Relaxed surfaces of Y5CSe4 (I4/m)

Miller indices refer to the conventional cell with roughly a = 8.9 Å, c = 5.6 Å. A slab's termination, or an adsorbate's site, needn't be the most stable one. Unless it was free, the lattice is the bulk crystal's, which may come from another functional.

A (001) slab (4 C, 16 Se and 20 Y atoms), relaxed in r2SCAN:
40
Lattice="8.9427 0 0 0 8.9427 0 0 0 23.7817" pbc="T T F"
Se 6.23 0.872 7.446
Se 0.872 2.712 7.446
Se 8.071 6.23 7.446
Se 2.712 8.071 7.446
Y 3.682 2.139 7.827
Y 6.804 3.682 7.827
Y 2.139 5.261 7.827
Y 5.261 6.804 7.827
C 4.471 4.471 7.944
Y 0 0 8.005
C 0 0 10.411
Y 6.566 0.832 10.432
Y 0.832 2.377 10.432
Y 8.111 6.566 10.432
Y 2.377 8.111 10.432
Se 3.658 1.741 10.532
Se 7.202 3.658 10.532
Se 1.741 5.285 10.532
Se 5.285 7.202 10.532
Y 4.471 4.471 10.634
Y 0 0 13.148
Se 6.212 0.814 13.25
Se 0.814 2.731 13.25
Se 8.129 6.212 13.25
Se 2.731 8.129 13.25
Y 3.639 2.094 13.35
Y 6.848 3.639 13.35
Y 2.094 5.303 13.35
Y 5.303 6.848 13.35
C 4.471 4.471 13.37
C 0 0 15.837
Y 4.471 4.471 15.776
Y 6.61 0.79 15.955
Y 0.79 2.332 15.955
Y 8.153 6.61 15.955
Y 2.332 8.153 15.955
Se 3.6 1.759 16.336
Se 7.184 3.6 16.336
Se 1.759 5.343 16.336
Se 5.343 7.184 16.336

A (310) slab (4 C, 16 Se and 20 Y atoms), relaxed in r2SCAN:
40
Lattice="5.6544 0 0 2.8272 14.1396 0 0 0 24.495" pbc="T T F"
Se 5.654 0.115 7.7
Se 2.827 2.9 7.693
Se 2.827 8.479 7.791
Se 5.654 11.258 7.787
Y 5.654 3.293 8.103
Y 5.654 8.033 8.132
Y 2.827 11.432 8.16
Y 2.827 5.684 8.251
C 5.654 5.689 8.348
Y 2.827 0 8.357
Y 2.827 2.501 10.684
Y 5.654 5.701 10.689
Y 5.654 11.698 10.734
Y 2.827 14.136 10.685
C 2.827 0.042 10.756
Se 5.654 2.844 10.859
Se 5.654 8.605 10.886
Se 2.827 11.262 10.907
Se 2.827 5.571 10.985
Y 2.827 8.431 11.28
Y 2.827 0.053 13.215
Se 2.827 2.913 13.51
Se 5.654 5.64 13.636
Se 5.654 11.362 13.588
Se 2.827 14.019 13.609
C 2.827 8.441 13.739
Y 5.654 2.783 13.806
Y 2.827 5.983 13.811
Y 5.654 8.488 13.81
Y 2.827 10.925 13.761
C 5.654 2.795 16.147
Y 2.827 8.484 16.138
Y 2.827 2.8 16.244
Y 5.654 11.192 16.335
Y 5.654 0.45 16.363
Y 5.654 5.191 16.392
Se 2.827 0.005 16.704
Se 2.827 11.365 16.708
Se 2.827 5.584 16.802
Se 5.654 8.369 16.795
